Relaxed crystal structures

Y9In3N2 (P-3m1), relaxed in r2SCAN+rVV10:
{"group": "P-3m1", "cell": {"a": 6.818, "c": 8.371}, "sites": [["Y", "3e", 0.5, 0, 0], ["Y", "6i", 0.17, 0.83, 0.329], ["In", "1a", 0, 0, 0], ["In", "2d", "1/3", "2/3", 0.6653], ["N", "2d", "1/3", "2/3", 0.1633]]}

Gd3InN (Pm-3m), relaxed in r2SCAN+rVV10:
{"group": "Pm-3m", "cell": {"a": 4.855}, "sites": [["Gd", "3c", 0, 0.5, 0.5], ["In", "1a", 0, 0, 0], ["N", "1b", 0.5, 0.5, 0.5]]}

Sr2Eu2In2N (I41/amd), relaxed in r2SCAN+rVV10:
{"group": "I4_1/amd", "origin": 2, "cell": {"a": 5.199, "c": 28.873}, "sites": [["Sr", "8e", 0, 0.25, 0.1268], ["Eu", "8e", 0, 0.25, 0.7918], ["In", "8e", 0, 0.25, 0.2846], ["N", "4a", 0, 0.75, 0.125]]}

Sr2Eu2In2N (I41/amd), relaxed in r2SCAN+rVV10:
{"group": "I4_1/amd", "origin": 2, "cell": {"a": 5.087, "c": 30.137}, "sites": [["Eu", "8e", 0, 0.25, 0.1249], ["Sr", "8e", 0, 0.25, 0.7911], ["In", "8e", 0, 0.25, 0.2873], ["N", "4a", 0, 0.75, 0.125]]}

Fe6ZnInN2 (Fm-3m), relaxed in r2SCAN+rVV10:
{"group": "Fm-3m", "cell": {"a": 7.664}, "sites": [["Fe", "24d", 0, 0.25, 0.25], ["Zn", "4a", 0, 0, 0], ["In", "4b", 0.5, 0.5, 0.5], ["N", "8c", 0.25, 0.25, 0.25]]}

Fe6ZnInN2 (Fm-3m), relaxed in PBEsol:
{"group": "Fm-3m", "cell": {"a": 7.537}, "sites": [["Fe", "24d", 0, 0.25, 0.25], ["Zn", "4a", 0, 0, 0], ["In", "4b", 0.5, 0.5, 0.5], ["N", "8c", 0.25, 0.25, 0.25]]}

Mn3InN (Pm-3m), relaxed in r2SCAN+rVV10:
{"group": "Pm-3m", "cell": {"a": 4.075}, "sites": [["Mn", "3c", 0, 0.5, 0.5], ["In", "1a", 0, 0, 0], ["N", "1b", 0.5, 0.5, 0.5]]}

Mn7InN2 (P4/mmm), relaxed in r2SCAN+rVV10:
{"group": "P4/mmm", "cell": {"a": 4.018, "c": 7.96}, "sites": [["Mn", "1a", 0, 0, 0], ["Mn", "1b", 0, 0, 0.5], ["Mn", "1c", 0.5, 0.5, 0], ["Mn", "4i", 0, 0.5, 0.2359], ["In", "1d", 0.5, 0.5, 0.5], ["N", "2g", 0, 0, 0.2469]]}

Fe6ZnInN2 (C2/m), relaxed in r2SCAN+rVV10:
{"group": "C2/m", "cell": {"a": 5.566, "b": 5.366, "c": 7.697, "beta": 92.65}, "sites": [["Fe", "2a", 0, 0, 0], ["Fe", "2c", 0, 0, 0.5], ["Fe", "8j", 0.248, 0.249, 0.2391], ["Zn", "2b", 0, 0.5, 0], ["In", "2d", 0, 0.5, 0.5], ["N", "4i", 0.0039, 0, 0.7531]]}
